Relaxed surfaces of Ti3N2 (Immm)

Miller indices refer to the conventional cell with roughly a = 3.0 Å, b = 8.9 Å, c = 4.2 Å. A slab's termination, or an adsorbate's site, needn't be the most stable one. Unless it was free, the lattice is the bulk crystal's, which may come from another functional.

A (001) slab (12 N and 18 Ti atoms), relaxed in r2SCAN:
30
Lattice="3.0189 0 0 0 9.0964 0 0 0 25.0246" pbc="T T F"
N 0 3.031 7.259
N 0 6.065 7.259
Ti 1.509 1.709 7.42
Ti 1.509 7.388 7.42
Ti 1.509 4.548 7.533
N 1.509 1.492 9.41
Ti 0 2.915 9.431
Ti 0 6.181 9.431
N 1.509 7.604 9.41
Ti 0 0 9.467
Ti 1.509 1.669 11.469
N 0 3.074 11.49
Ti 1.509 4.548 11.529
N 0 6.023 11.49
Ti 1.509 7.428 11.469
Ti 0 0 13.495
N 1.509 1.474 13.535
N 1.509 7.622 13.535
Ti 0 2.879 13.555
Ti 0 6.217 13.555
Ti 1.509 1.633 15.594
N 0 3.056 15.615
Ti 1.509 4.548 15.557
N 0 6.041 15.615
Ti 1.509 7.463 15.594
Ti 0 0 17.491
Ti 0 2.839 17.605
Ti 0 6.257 17.605
N 1.509 1.517 17.766
N 1.509 7.58 17.766

A (130) slab (12 N and 18 Ti atoms), relaxed in r2SCAN:
30
Lattice="4.1299 0 0 -2.0649 6.4181 0 0 0 25.6068" pbc="T T F"
N 2.065 6.312 7.342
N 2.065 2.121 7.362
Ti 0 1.95 7.463
Ti 2.065 0.088 7.576
Ti 2.065 4.196 7.59
Ti 2.065 6.336 9.494
Ti 2.065 2.103 9.618
N 2.065 4.234 9.579
N 0 6.415 9.626
Ti 0 4.354 9.677
Ti 2.065 4.177 11.615
N 2.065 2.107 11.715
Ti 0 6.416 11.734
Ti 0 2.234 11.84
N 0 4.302 11.764
Ti 2.065 2.054 13.767
N 0 6.404 13.843
N 0 2.181 13.892
Ti 0 4.29 13.873
Ti 0 0.111 13.992
Ti 0 6.352 15.93
N 0 0.054 16.028
Ti 0 2.185 15.989
N 0 4.292 15.981
Ti 2.065 4.37 16.113
Ti 0 0.092 18.017
Ti 0 4.2 18.031
Ti 2.065 2.338 18.143
N 0 2.167 18.244
N 2.065 4.394 18.265

A (150) slab (28 N and 42 Ti atoms), relaxed in r2SCAN:
70
Lattice="4.1299 0 0 0 17.6236 0 0 0 25.6075" pbc="T T F"
Ti 0 14.171 7.501
N 2.065 7.467 7.785
N 0 16.097 7.771
Ti 0 7.572 7.997
Ti 2.065 16.187 8.085
N 2.065 0.582 8.312
N 0 9.488 8.323
Ti 0 0.408 8.395
Ti 2.065 9.345 8.381
Ti 2.065 2.492 9.034
Ti 0 11.352 9.059
N 2.065 4.554 9.288
N 0 13.43 9.352
Ti 2.065 13.551 9.525
Ti 0 4.643 9.573
Ti 2.065 6.591 9.637
N 0 6.699 9.847
Ti 0 15.519 9.875
N 2.065 15.575 10.025
Ti 0 8.788 10.463
Ti 2.065 17.614 10.504
N 2.065 2.043 10.98
N 0 10.869 10.998
Ti 0 2.122 11.089
Ti 2.065 10.981 11.129
Ti 2.065 4.071 11.385
Ti 0 12.93 11.381
N 0 4.17 11.523
N 2.065 12.984 11.57
Ti 0 6.225 11.962
Ti 2.065 15.041 12.043
N 0 8.273 12.491
N 2.065 17.094 12.518
Ti 2.065 8.367 12.671
Ti 0 17.179 12.673
Ti 2.065 1.5 12.935
Ti 0 10.311 12.936
N 0 1.584 13.09
N 2.065 10.405 13.116
Ti 0 3.637 13.564
Ti 2.065 12.453 13.645
N 0 5.694 14.037
N 2.065 14.508 14.084
Ti 2.065 5.749 14.226
Ti 0 14.607 14.223
Ti 0 7.698 14.478
Ti 2.065 16.556 14.519
N 2.065 7.809 14.609
N 0 16.635 14.627
Ti 0 1.065 15.103
Ti 2.065 9.89 15.145
N 0 3.104 15.583
Ti 2.065 3.159 15.732
N 2.065 11.98 15.76
Ti 0 12.088 15.97
Ti 2.065 14.035 16.035
Ti 0 5.127 16.083
N 2.065 5.248 16.256
N 0 14.124 16.32
Ti 2.065 7.327 16.548
Ti 0 16.187 16.574
Ti 2.065 0.647 17.212
Ti 0 9.334 17.226
N 0 0.473 17.296
N 2.065 9.19 17.285
Ti 0 2.491 17.522
Ti 2.065 11.106 17.61
N 2.065 2.581 17.836
N 0 11.211 17.822
Ti 2.065 4.508 18.106
